Relaxed point defects in SrCaO4 (P21/c)

Each is one defect in a periodic cell, named by the atoms that it adds and removes. Nearby atoms may have rearranged, and its site needn't be the most stable one. Unless it was free, the lattice is the bulk crystal's, which may come from another functional.

Ca in place of one O atom (Ca17O63Sr16, charge -4), loosely relaxed in r2SCAN:
96
Lattice="0.1344 7.1626 -7.0821 0.1344 -7.1626 -7.0821 -12.5347 0 0.0142" pbc="T T T"
Ca -12.032 0.242 -13.352
Sr -2.215 0.635 -13.183
O -9.938 0.802 -13.231
O -2.752 -1.254 -11.888
O -7.07 -0.518 -11.731
Ca -4.769 -0.571 -11.586
Sr -10.531 -1.28 -11.477
O -0.269 -0.361 -11.48
Sr -10.601 2.565 -11.385
O -8.103 2.308 -11.141
O -8.124 -1.289 -11.029
O -4.277 -2.284 -10.132
O -4.003 1.216 -10.109
Sr -1.658 -2.335 -10.028
O -11.097 0.684 -9.894
Sr -1.318 1.031 -9.833
O -11.313 4.385 -9.773
Ca -7.591 -3.104 -9.651
O -11.417 -2.907 -9.726
Ca -7.52 4.046 -9.713
Ca -7.56 0.519 -9.646
O -9.949 -2.67 -9.487
O -5.168 0.498 -9.476
O -5.17 4.05 -9.511
O -5.337 -3.052 -9.415
O -9.821 1.245 -9.278
O -2.55 -3.956 -8.403
O -6.942 2.273 -8.257
O -6.964 5.801 -8.324
O -7.027 -4.888 -8.2
O -6.991 -1.292 -8.188
O -2.234 -0.62 -8.154
Ca -4.605 -4.78 -8.119
Ca -4.569 2.251 -8.052
O -2.201 2.816 -8.128
Ca -4.623 5.888 -8.061
Ca -4.547 -1.331 -8.004
O -0.792 -0.991 -7.962
Sr -10.728 -0.789 -7.969
Sr -10.659 -4.469 -7.853
O -0.749 2.53 -7.88
Sr -10.76 2.918 -7.732
O -0.26 5.795 -7.662
O -8.155 -4.103 -7.6
O -8.17 -0.552 -7.613
O -8.101 3.013 -7.644
O -7.986 6.609 -7.611
O -0.332 -5.164 -7.18
O -11.8 5.067 -6.738
O -4.651 -6.622 -6.647
O -4.198 4.017 -6.635
Sr -1.45 -3.073 -6.472
O -4.135 -3.026 -6.482
O -4.049 0.529 -6.533
O -11.458 -2.502 -6.27
Sr -1.721 4.452 -6.261
Sr -1.504 0.798 -6.178
O -11.442 0.975 -6.208
Ca -7.619 1.283 -6.155
Ca -7.762 -5.899 -6.131
Ca -7.628 -2.299 -6.137
Ca -7.668 4.768 -6.101
O -10.009 -2.806 -6.019
O -9.981 0.703 -6.02
O -5.354 4.735 -6.034
O -5.29 -2.278 -5.859
O -5.236 1.242 -5.95
O -9.784 4.105 -5.865
O -5.461 -5.751 -5.771
O -7.117 -4.072 -4.679
O -2.151 -1.146 -4.743
O -7.064 -0.515 -4.693
O -2.262 2.578 -4.57
O -7.036 3.019 -4.646
O -2.274 -4.53 -4.52
Ca -4.572 -0.526 -4.479
Ca -4.636 3.109 -4.498
Ca -4.662 -4.077 -4.445
Sr -10.869 -0.98 -4.424
O -0.806 2.922 -4.408
Sr -10.716 2.539 -4.332
O -0.863 -4.141 -4.169
O -0.904 -0.518 -4.151
O -8.242 -1.24 -4.09
O -8.17 2.257 -4.034
O -4.15 1.298 -3.099
O -4.156 -2.346 -3.007
O -9.956 -2.693 -2.73
Sr -1.643 -2.342 -2.58
Ca -7.579 0.503 -2.627
O -11.425 0.727 -2.579
O -9.945 0.994 -2.55
O -5.297 0.538 -2.52
Sr -1.599 1.314 -2.31
Sr -10.404 -0.976 -1.06
O -2.663 -0.543 -1.11

Ca in place of one O atom (Ca17O63Sr16, charge -1, atomic moments summing to 0.9 μB), loosely relaxed in r2SCAN:
96
Lattice="0.1344 7.1626 -7.0821 0.1344 -7.1626 -7.0821 -12.5347 0 0.0142" pbc="T T T"
O -3.777 0.377 -13.755
O -9.851 0.76 -13.18
O -0.738 -0.758 -11.663
Ca -4.49 -0.462 -11.742
O -7.012 -0.354 -11.651
Sr -10.742 -0.931 -11.48
O -2.069 2.566 -11.462
O -2.187 -1.053 -11.436
O -8.096 -1.313 -11.21
Ca -6.259 1.942 -10.669
O -4.046 -2.314 -10.074
O -4.054 1.165 -10.015
Sr -1.464 0.827 -9.783
O -11.378 4.383 -9.788
Sr -1.264 4.436 -9.754
Ca -7.549 -3.156 -9.685
Sr -1.533 -2.804 -9.73
O -11.402 -2.746 -9.742
O -11.436 0.81 -9.705
O -9.958 0.928 -9.664
O -9.922 -2.498 -9.646
O -5.52 3.744 -9.603
Ca -7.697 4.231 -9.61
O -5.182 -3.083 -9.45
Ca -7.918 0.092 -9.447
O -5.207 0.421 -9.386
O -0.851 -4.727 -8.25
O -7.253 1.992 -8.324
O -7.026 -4.901 -8.247
Ca -4.613 5.814 -8.181
O -6.986 5.928 -8.196
O -7.063 -1.442 -8.087
O -0.807 -1.003 -8.114
O -0.776 2.592 -8.06
Sr -10.786 -4.451 -7.955
Ca -4.617 -1.302 -7.986
Ca -4.657 2.358 -7.999
Sr -10.704 2.75 -7.969
O -2.257 2.846 -8.036
O -0.664 6.162 -8.027
Sr -10.855 -0.905 -7.854
O -2.267 -0.735 -7.936
Ca -4.633 -4.91 -7.83
O -2.196 -4.223 -7.789
O -8.209 -4.168 -7.67
O -8.176 2.976 -7.658
O -8.248 -0.769 -7.435
O -4.027 -2.96 -6.526
O -4.083 0.584 -6.494
O -4.093 4.156 -6.529
Sr -1.509 -6.175 -6.319
O -11.442 1.123 -6.324
O -11.46 -6.18 -6.161
Ca -7.699 -5.899 -6.237
O -11.555 -2.737 -6.236
O -10.068 -2.725 -6.191
Sr -1.472 0.984 -6.247
Sr -1.571 4.546 -6.239
O -11.458 4.556 -6.237
Ca -7.627 4.826 -6.157
Sr -1.48 -2.441 -6.07
O -9.998 0.797 -6.142
Ca -7.674 1.201 -6.137
O -9.98 4.375 -6.08
Ca -7.678 -2.525 -5.977
O -5.281 1.339 -5.971
O -5.299 4.833 -5.958
O -5.24 -2.308 -5.913
O -5.506 -5.477 -5.6
O -0.619 -0.609 -4.718
O -7.1 -0.542 -4.666
O -7.088 3.04 -4.704
O -0.744 -4.374 -4.551
O -8.159 -4.313 -4.474
Ca -4.811 -0.42 -4.49
O -0.853 2.86 -4.537
Sr -10.622 -4.475 -4.427
Ca -4.251 -3.757 -4.417
Sr -10.874 -0.891 -4.402
O -2.323 2.583 -4.446
Sr -10.828 2.652 -4.399
Ca -4.69 3.072 -4.438
O -2.767 -1.34 -4.058
O -8.298 -1.211 -4.086
O -8.267 2.319 -4.115
O -3.796 -1.987 -3.145
Sr -1.6 0.66 -2.888
O -4.142 1.282 -2.941
Ca -7.716 0.525 -2.624
O -11.518 0.873 -2.595
O -10.032 1.035 -2.573
O -10.069 -2.543 -2.504
O -5.349 0.575 -2.398
O -2.282 -0.85 -0.906
Sr -10.868 -0.826 -0.838
O -8.344 -0.577 -0.562

Ca in place of one O atom (Ca17O63Sr16, charge -3, atomic moments summing to 0.9 μB), loosely relaxed in r2SCAN:
96
Lattice="0.1344 7.1626 -7.0821 0.1344 -7.1626 -7.0821 -12.5347 0 0.0142" pbc="T T T"
O -9.967 0.791 -13.192
Ca -12.081 0.301 -13.097
O -2.526 -0.956 -11.818
O -7.012 -0.504 -11.744
Ca -4.714 -0.526 -11.56
Sr -10.432 -1.332 -11.5
Sr -10.577 2.644 -11.388
O -0.436 -0.698 -11.337
O -0.711 2.908 -11.272
O -8.06 -1.296 -11.06
O -8.105 2.32 -11.148
O -4.158 -2.27 -10.142
O -4.031 1.241 -10.074
O -11.231 0.641 -10.014
Sr -1.647 -2.47 -9.902
Sr -1.44 0.983 -9.832
Ca -7.579 -3.107 -9.671
O -11.386 -2.901 -9.73
Ca -7.577 0.531 -9.669
Ca -7.522 4.069 -9.722
O -11.334 4.427 -9.748
O -5.277 -3.018 -9.508
O -9.918 -2.674 -9.495
O -5.185 0.498 -9.456
O -5.168 4.047 -9.503
O -9.947 1.183 -9.41
O -2.544 -4.132 -8.269
O -6.941 2.274 -8.27
O -6.965 5.797 -8.301
O -7.023 -4.885 -8.218
O -7.001 -1.28 -8.21
Ca -4.665 -4.775 -8.147
O -2.253 -0.678 -8.121
O -2.211 2.82 -8.083
Ca -4.621 5.869 -8.092
Ca -4.578 -1.305 -7.993
Sr -10.772 -0.804 -8.006
Ca -4.577 2.278 -8.025
Sr -10.658 -4.482 -7.865
O -0.804 -1.016 -7.939
O -0.748 2.549 -7.9
Sr -10.748 2.922 -7.745
O -8.115 3 -7.673
O -8.148 -4.109 -7.61
O -8.188 -0.547 -7.645
O -7.998 6.611 -7.613
O -0.265 5.925 -7.543
O -0.287 -5.199 -7.154
O -4.716 -6.674 -6.695
O -11.804 5.134 -6.659
O -4.139 4.061 -6.568
O -4.145 -3.036 -6.511
O -4.05 0.534 -6.529
Sr -2.422 -6.277 -6.376
Sr -1.422 -3.054 -6.422
O -11.451 -2.504 -6.255
Sr -1.511 0.817 -6.168
O -11.451 0.981 -6.222
Ca -7.633 1.276 -6.167
Sr -1.683 4.502 -6.217
Ca -7.749 -5.902 -6.129
Ca -7.639 -2.295 -6.149
O -9.985 0.708 -6.081
Ca -7.646 4.765 -6.125
O -9.995 -2.791 -6.047
O -5.245 1.243 -5.957
O -5.3 4.785 -5.972
O -5.292 -2.276 -5.878
O -9.768 4.096 -5.884
O -5.422 -5.752 -5.785
O -7.114 -4.067 -4.682
O -2.158 -1.164 -4.736
O -7.063 -0.517 -4.71
O -7.04 3.009 -4.663
O -2.287 -4.539 -4.517
Ca -4.575 -0.537 -4.479
O -2.267 2.623 -4.528
Ca -4.677 3.057 -4.495
Ca -4.678 -4.067 -4.447
Sr -10.837 -0.955 -4.419
Sr -10.701 2.542 -4.353
O -0.794 2.897 -4.408
O -0.89 -0.555 -4.174
O -8.24 -1.24 -4.103
O -8.172 2.251 -4.047
O -4.14 1.285 -3.103
O -4.148 -2.363 -3.014
O -9.974 -2.676 -2.691
Sr -1.61 -2.377 -2.571
Ca -7.591 0.487 -2.635
O -11.433 0.758 -2.624
O -9.951 0.998 -2.58
O -5.3 0.536 -2.534
Sr -1.55 1.237 -2.364
O -2.655 -0.589 -1.156
Sr -10.463 -0.912 -1.035

O in place of one Sr atom (Ca16O65Sr15, charge -2), loosely relaxed in r2SCAN:
96
Lattice="0.1344 7.1626 -7.0821 0.1344 -7.1626 -7.0821 -12.5347 0 0.0142" pbc="T T T"
O -3.953 0.549 -13.584
O -9.901 0.729 -13.352
Sr -1.371 0.863 -13.291
O -11.335 1.071 -13.072
O -6.941 -0.478 -11.748
O -2.249 -1.078 -11.634
O -2.215 2.574 -11.562
Sr -10.695 -0.989 -11.545
O -0.788 -0.797 -11.471
Ca -4.563 -0.522 -11.53
O -8.093 2.334 -11.206
Sr -10.657 2.715 -11.227
O -8.108 -1.197 -11.133
O -4.015 1.247 -10.058
O -4.024 -2.342 -10.033
O -10.074 0.708 -9.903
O -11.413 -2.871 -9.84
Sr -1.446 -2.657 -9.761
O -11.566 0.636 -9.833
Ca -7.629 -3.043 -9.687
Sr -1.489 0.942 -9.74
O -9.981 -2.517 -9.559
Ca -7.518 0.576 -9.643
Ca -7.668 4.063 -9.647
O -5.194 4.092 -9.454
O -5.2 -3.07 -9.443
O -5.156 0.491 -9.447
O -9.586 1.702 -9.002
O -7.029 -4.859 -8.233
O -6.989 -1.294 -8.214
O -6.902 2.333 -8.208
O -7.009 5.918 -8.232
Ca -4.653 -4.85 -7.98
O -0.815 -4.564 -7.951
O -2.295 -4.351 -8.028
Ca -4.629 -1.278 -7.966
O -2.284 -0.782 -8.04
Ca -4.616 2.319 -7.969
O -0.846 2.633 -7.983
O -2.341 2.776 -8.033
Ca -4.648 5.889 -7.984
Sr -10.739 -4.475 -7.915
O -0.805 -0.996 -7.946
Sr -10.718 -0.706 -7.887
Sr -10.727 6.071 -7.923
O -0.793 6.216 -7.927
O -8.165 -0.553 -7.656
O -8.19 -4.114 -7.637
O -7.974 3.144 -7.56
O -4.091 -3.04 -6.487
O -4.088 0.539 -6.487
O -4.095 4.135 -6.483
O -11.485 -2.555 -6.27
Ca -7.691 -5.892 -6.158
Sr -1.524 -2.706 -6.204
Sr -1.493 0.881 -6.238
Ca -7.73 1.312 -6.198
Sr -1.497 4.42 -6.239
Ca -7.683 -2.302 -6.136
O -11.495 0.826 -6.069
O -10.005 4.5 -6.057
O -11.497 4.552 -6.125
Ca -7.656 4.889 -6.12
O -10.035 -2.842 -6.014
O -10.007 0.72 -5.989
O -5.266 -5.881 -5.918
O -5.266 -2.3 -5.908
O -5.265 1.28 -5.908
O -5.263 4.877 -5.898
O -7.067 -4.093 -4.716
O -7.094 -0.471 -4.708
O -7.077 3.089 -4.653
Sr -10.794 2.66 -4.591
O -2.379 -1.036 -4.472
O -2.349 2.544 -4.511
O -0.867 -4.383 -4.422
Ca -4.713 -4.092 -4.434
Sr -10.844 -0.89 -4.366
O -0.903 -0.799 -4.425
Ca -4.723 -0.514 -4.44
O -0.871 2.763 -4.401
Ca -4.713 3.058 -4.438
O -8.23 -1.246 -4.094
O -8.272 2.367 -4.106
O -4.153 -2.327 -2.956
O -4.162 1.249 -2.95
O -11.552 -2.623 -2.693
O -10.067 -2.473 -2.706
Sr -1.586 0.919 -2.676
O -10.108 1.072 -2.698
Sr -1.561 -2.668 -2.649
Ca -7.765 0.533 -2.63
O -11.553 0.749 -2.459
O -5.34 0.515 -2.368
O -2.414 -0.802 -0.955
O -8.336 -0.538 -0.575

O in place of one Sr atom (Ca16O65Sr15, charge -4), loosely relaxed in r2SCAN:
96
Lattice="0.1344 7.1626 -7.0821 0.1344 -7.1626 -7.0821 -12.5347 0 0.0142" pbc="T T T"
O -9.857 0.73 -13.399
O -11.301 1.018 -13.132
Sr -1.324 0.646 -13.041
O -2.392 -1.22 -11.822
O -6.875 -0.487 -11.794
Ca -4.493 -0.563 -11.578
Sr -10.543 -0.951 -11.494
O -7.945 -1.323 -11.164
O -8.011 2.342 -11.222
Sr -10.686 2.501 -11.043
O -0.336 -0.354 -10.943
O -11.961 0.483 -10.09
O -9.507 0.578 -10.088
O -4.104 1.296 -10.105
O -4.07 -2.371 -10.018
Sr -1.427 -2.387 -9.916
O -11.43 -2.91 -9.829
Ca -7.628 -3.065 -9.669
Sr -1.689 1.066 -9.662
Ca -7.439 0.551 -9.626
Ca -7.708 4.04 -9.633
O -9.992 -2.579 -9.547
O -5.202 4.108 -9.457
O -5.242 -3.095 -9.409
O -5.12 0.453 -9.42
O -9.598 1.617 -9.034
O -2.208 -4.174 -8.251
O -7.003 5.911 -8.251
O -7.038 -4.874 -8.228
O -6.997 -1.326 -8.173
O -6.903 2.337 -8.176
Sr -10.719 -0.42 -8.122
Ca -4.612 -4.832 -7.989
Ca -4.627 -1.3 -7.961
O -2.311 -0.759 -8.033
Ca -4.648 2.303 -7.977
O -2.39 2.843 -8.046
Ca -4.637 5.901 -7.983
Sr -10.775 -4.442 -7.876
O -0.836 -0.972 -7.856
O -0.902 2.631 -7.948
Sr -10.761 6.095 -7.921
O -0.817 6.183 -7.864
O -0.914 -4.735 -7.702
O -8.194 -4.128 -7.618
O -8.161 -0.573 -7.6
O -7.97 3.143 -7.53
O -4.068 -6.572 -6.544
O -4.088 -3.033 -6.5
O -11.406 -2.394 -6.47
O -4.094 0.542 -6.486
O -4.17 4.076 -6.548
Sr -1.5 -2.772 -6.266
Sr -1.479 0.838 -6.199
Ca -7.753 1.297 -6.189
Sr -1.612 4.376 -6.245
Ca -7.67 -5.894 -6.139
Ca -7.737 -2.318 -6.122
O -11.515 0.866 -6.09
O -10.037 4.49 -6.07
O -11.537 4.601 -6.076
Ca -7.645 4.878 -6.132
O -5.252 -5.85 -5.953
O -10.032 0.724 -5.99
O -10.14 -2.976 -5.874
O -5.255 -2.284 -5.908
O -5.275 1.272 -5.894
O -5.29 4.855 -5.936
O -7.021 -4.026 -4.724
O -7.103 -0.489 -4.689
O -2.366 -1.079 -4.579
O -2.368 2.484 -4.552
Sr -10.818 2.664 -4.577
O -7.065 3.039 -4.65
O -2.357 -4.549 -4.542
Ca -4.705 -4.065 -4.459
O -0.889 -4.309 -4.363
Sr -10.86 -0.962 -4.448
Ca -4.719 -0.507 -4.437
O -0.913 2.792 -4.36
Ca -4.697 3.079 -4.44
O -0.927 -0.752 -4.31
O -8.256 -1.252 -4.088
O -8.281 2.352 -4.102
O -4.164 -2.31 -2.962
O -4.156 1.248 -2.952
O -11.574 -2.642 -2.7
O -10.092 -2.468 -2.682
O -10.117 1.068 -2.691
Sr -1.568 -2.607 -2.639
Ca -7.787 0.517 -2.622
Sr -1.569 1.023 -2.586
O -11.57 0.754 -2.518
O -5.343 0.525 -2.371
O -2.415 -0.778 -1.021
O -8.33 -0.549 -0.577

O in place of one Sr atom (Ca16O65Sr15, charge -1, atomic moments summing to 0.9 μB), loosely relaxed in r2SCAN:
96
Lattice="0.1344 7.1626 -7.0821 0.1344 -7.1626 -7.0821 -12.5347 0 0.0142" pbc="T T T"
O -3.958 0.553 -13.584
O -9.901 0.738 -13.338
Sr -1.384 0.864 -13.302
O -11.348 1.053 -13.096
O -6.939 -0.475 -11.751
O -2.225 -1.039 -11.602
O -2.22 2.583 -11.556
Sr -10.69 -0.97 -11.544
O -0.756 -0.794 -11.475
Ca -4.551 -0.527 -11.535
Sr -10.704 2.769 -11.346
O -8.142 2.309 -11.158
O -8.111 -1.182 -11.129
O -4.017 1.252 -10.059
O -4.022 -2.342 -10.038
O -11.409 -2.833 -9.8
Sr -1.457 -2.663 -9.765
O -11.498 0.689 -9.809
O -10.036 0.818 -9.815
Ca -7.616 -3.049 -9.69
Sr -1.501 0.929 -9.739
Ca -7.649 4.11 -9.677
O -9.963 -2.507 -9.589
Ca -7.475 0.547 -9.649
O -5.2 -3.071 -9.455
O -5.208 4.093 -9.462
O -5.153 0.498 -9.443
O -9.581 1.621 -8.78
O -7.028 -4.856 -8.23
O -6.991 -1.302 -8.212
O -6.925 2.34 -8.199
O -7.013 5.917 -8.229
Ca -4.652 -4.853 -7.988
O -0.81 -4.554 -7.971
O -2.294 -4.366 -8.023
Ca -4.628 -1.282 -7.972
O -0.798 -0.978 -7.971
O -2.281 -0.799 -8.02
Ca -4.597 2.326 -7.977
O -0.839 2.629 -7.986
O -2.334 2.76 -8.013
Ca -4.643 5.897 -7.988
Sr -10.739 -4.504 -7.933
Sr -10.76 -0.822 -7.861
Sr -10.732 6.055 -7.927
O -0.789 6.224 -7.947
O -8.169 -0.556 -7.664
O -8.194 -4.116 -7.639
O -7.969 3.136 -7.587
O -4.1 -3.046 -6.487
O -4.094 0.538 -6.492
O -4.095 4.14 -6.487
Ca -7.689 -5.891 -6.158
Sr -1.544 -2.694 -6.212
O -11.501 -2.612 -6.21
Sr -1.518 0.889 -6.238
Ca -7.706 1.292 -6.181
Sr -1.496 4.44 -6.247
O -10.022 -2.8 -6.082
Ca -7.67 -2.308 -6.143
O -11.484 0.815 -6.065
O -11.486 4.565 -6.104
Ca -7.659 4.907 -6.118
O -10.026 0.737 -6.043
O -9.994 4.507 -6.046
O -5.274 -5.884 -5.918
O -5.275 -2.311 -5.906
O -5.27 1.283 -5.922
O -5.268 4.877 -5.905
O -7.122 -4.111 -4.671
O -7.09 -0.474 -4.71
O -7.094 3.091 -4.68
Sr -10.8 2.685 -4.581
O -2.373 -1.019 -4.464
O -2.345 2.571 -4.496
O -0.871 -4.399 -4.431
Ca -4.723 -4.099 -4.438
O -0.892 -0.807 -4.446
Ca -4.715 -0.516 -4.44
O -0.861 2.75 -4.415
Ca -4.714 3.059 -4.447
Sr -10.833 -0.892 -4.348
O -8.239 -1.234 -4.106
O -8.274 2.36 -4.118
O -4.162 -2.335 -2.956
O -4.161 1.252 -2.96
O -11.552 -2.636 -2.715
O -10.068 -2.516 -2.714
Sr -1.599 0.896 -2.682
O -10.102 1.07 -2.721
Sr -1.574 -2.673 -2.646
Ca -7.747 0.539 -2.625
O -11.544 0.747 -2.478
O -5.337 0.518 -2.377
O -2.412 -0.818 -0.943
O -8.341 -0.535 -0.579

O in place of one Sr atom (Ca16O65Sr15, charge -3, atomic moments summing to 0.9 μB), loosely relaxed in r2SCAN:
96
Lattice="0.1344 7.1626 -7.0821 0.1344 -7.1626 -7.0821 -12.5347 0 0.0142" pbc="T T T"
O -9.839 0.733 -13.373
Sr -1.309 0.655 -13.055
O -2.337 -1.192 -11.794
O -6.864 -0.494 -11.81
Ca -4.449 -0.567 -11.589
Sr -10.457 -0.925 -11.488
O -7.982 -1.249 -11.157
O -8.07 2.292 -11.182
Sr -10.724 2.602 -11.162
O -0.254 -0.349 -10.925
O -11.848 0.458 -10.097
O -4.089 1.288 -10.102
O -4.06 -2.375 -10.027
Sr -1.412 -2.415 -9.914
O -11.383 -2.877 -9.803
O -9.599 0.824 -9.784
Ca -7.614 -3.074 -9.687
Ca -7.365 0.489 -9.693
Sr -1.662 1.05 -9.661
Ca -7.661 4.082 -9.674
O -9.945 -2.536 -9.53
O -5.213 4.101 -9.474
O -5.237 -3.094 -9.422
O -5.105 0.444 -9.425
O -10.051 1.728 -8.866
O -7.007 5.903 -8.252
O -7.023 -4.875 -8.242
O -2.207 -4.184 -8.249
O -6.997 -1.312 -8.193
O -6.948 2.289 -8.245
Ca -4.6 -4.839 -7.999
Ca -4.615 -1.312 -7.965
O -2.305 -0.771 -8.027
Sr -10.79 -0.599 -8.016
Ca -4.662 2.307 -7.984
O -0.901 2.629 -7.95
O -2.392 2.823 -8.044
Ca -4.632 5.9 -7.994
Sr -10.75 -4.454 -7.897
O -0.833 -0.979 -7.864
Sr -10.759 6.081 -7.916
O -0.805 6.181 -7.876
O -0.898 -4.727 -7.72
O -8.178 -4.124 -7.635
O -8.171 -0.555 -7.636
O -8.029 3.097 -7.612
O -4.065 -6.576 -6.551
O -4.165 4.079 -6.551
O -4.1 -3.042 -6.494
O -4.104 0.54 -6.495
O -11.448 -2.479 -6.379
Sr -1.616 4.381 -6.25
Ca -7.659 -5.886 -6.17
Sr -1.519 -2.779 -6.249
Sr -1.489 0.844 -6.194
Ca -7.743 1.292 -6.194
Ca -7.651 4.855 -6.159
O -11.42 -6.124 -6.057
Ca -7.721 -2.31 -6.14
O -11.508 0.847 -6.084
O -10.023 4.493 -6.075
O -5.255 -5.867 -5.959
O -10.025 0.704 -6.004
O -11.516 4.67 -6.014
O -10.086 -2.94 -5.922
O -5.275 -2.302 -5.91
O -5.284 1.275 -5.91
O -5.292 4.851 -5.942
O -7.08 -4.073 -4.7
O -7.095 -0.484 -4.705
O -7.079 3.064 -4.678
O -2.372 -1.071 -4.563
Sr -10.823 2.666 -4.594
O -2.358 -4.566 -4.536
Ca -4.718 -4.087 -4.467
O -2.358 2.51 -4.541
O -0.889 -4.342 -4.359
Sr -10.861 -0.935 -4.406
Ca -4.712 -0.51 -4.448
O -0.894 2.784 -4.373
Ca -4.698 3.068 -4.445
O -0.926 -0.76 -4.321
O -8.247 -1.244 -4.102
O -8.279 2.357 -4.116
O -4.17 -2.322 -2.972
O -4.156 1.242 -2.963
O -11.56 -2.636 -2.697
O -10.075 -2.488 -2.698
O -10.108 1.077 -2.703
Sr -1.573 -2.62 -2.644
Ca -7.774 0.526 -2.632
Sr -1.575 1.007 -2.597
O -11.556 0.757 -2.488
O -5.342 0.519 -2.383
O -2.409 -0.794 -1
O -8.331 -0.55 -0.585

O in place of one Sr atom (Ca16O65Sr15, charge +1, atomic moments summing to 0.9 μB), loosely relaxed in r2SCAN:
96
Lattice="0.1344 7.1626 -7.0821 0.1344 -7.1626 -7.0821 -12.5347 0 0.0142" pbc="T T T"
O -3.966 0.549 -13.59
O -9.88 0.761 -13.293
O -11.342 0.994 -13.111
O -6.969 -0.475 -11.744
O -2.191 -0.965 -11.537
Sr -10.723 -0.927 -11.491
O -0.711 -0.819 -11.537
Ca -4.562 -0.523 -11.54
O -2.212 2.599 -11.529
Sr -10.685 2.729 -11.39
O -8.142 -1.194 -11.164
O -8.13 2.336 -11.162
O -4.035 -2.328 -10.058
O -4.051 1.253 -10.046
O -11.418 -2.752 -9.776
Sr -1.485 -2.7 -9.764
O -10.048 0.813 -9.796
Sr -1.518 0.907 -9.758
Ca -7.549 4.19 -9.832
Ca -7.606 -3.066 -9.713
Ca -7.569 0.549 -9.673
O -11.413 0.864 -9.696
Sr -1.462 4.46 -9.75
O -9.943 -2.576 -9.643
O -5.218 -3.056 -9.488
O -5.221 0.544 -9.451
O -5.207 4.1 -9.481
O -7.027 -1.277 -8.251
O -7.029 -4.857 -8.239
O -7.027 2.414 -8.198
O -7.044 5.848 -8.241
Ca -4.646 -4.832 -8.007
O -0.795 -4.535 -8.015
O -2.284 -4.407 -8
Ca -4.636 -1.266 -7.998
O -0.789 -0.961 -8.036
O -2.276 -0.811 -7.99
Ca -4.6 2.344 -7.981
O -2.313 2.739 -8.027
O -0.829 2.652 -7.996
Ca -4.634 5.913 -8.009
O -0.776 6.219 -7.993
Sr -10.756 -4.512 -7.94
Sr -10.754 -0.868 -7.889
Sr -10.735 6.152 -7.932
O -9.313 2.267 -7.751
O -8.203 -4.13 -7.664
O -8.187 -0.531 -7.66
O -8.263 3.104 -7.699
O -4.095 -3.03 -6.511
O -4.094 0.548 -6.509
O -4.103 4.15 -6.499
Sr -1.524 0.903 -6.256
Sr -1.53 -6.259 -6.241
Ca -7.67 -5.878 -6.167
Sr -1.545 -2.693 -6.239
O -11.492 -2.626 -6.185
Ca -7.653 -2.324 -6.202
Sr -1.544 4.464 -6.241
O -10.01 -2.778 -6.097
O -11.458 0.828 -6.127
Ca -7.652 1.198 -6.111
O -11.433 4.523 -6.133
Ca -7.626 4.943 -6.117
O -10.045 0.719 -6.019
O -5.28 1.279 -5.952
O -9.996 4.554 -6.018
O -5.274 -5.894 -5.93
O -5.274 -2.304 -5.929
O -5.277 4.881 -5.922
O -7.129 3.091 -4.763
O -7.111 -4.097 -4.705
O -7.067 -0.532 -4.682
O -0.859 -4.411 -4.462
Ca -4.688 -4.101 -4.473
O -0.853 -0.826 -4.484
Ca -4.685 -0.524 -4.454
O -2.34 2.6 -4.498
Sr -10.815 2.669 -4.517
O -0.85 2.744 -4.455
Ca -4.717 3.058 -4.462
O -2.331 -1.003 -4.439
Sr -10.842 -0.904 -4.351
O -8.288 -1.217 -4.164
O -8.267 2.335 -4.141
O -4.157 -2.341 -2.969
O -4.17 1.254 -2.976
O -11.503 -2.677 -2.666
O -10.065 -2.579 -2.652
Sr -1.607 0.895 -2.693
O -10.086 1.026 -2.708
Ca -7.738 0.537 -2.623
O -11.551 0.764 -2.535
O -5.341 0.521 -2.396
O -2.402 -0.852 -0.913
O -8.329 -0.544 -0.576
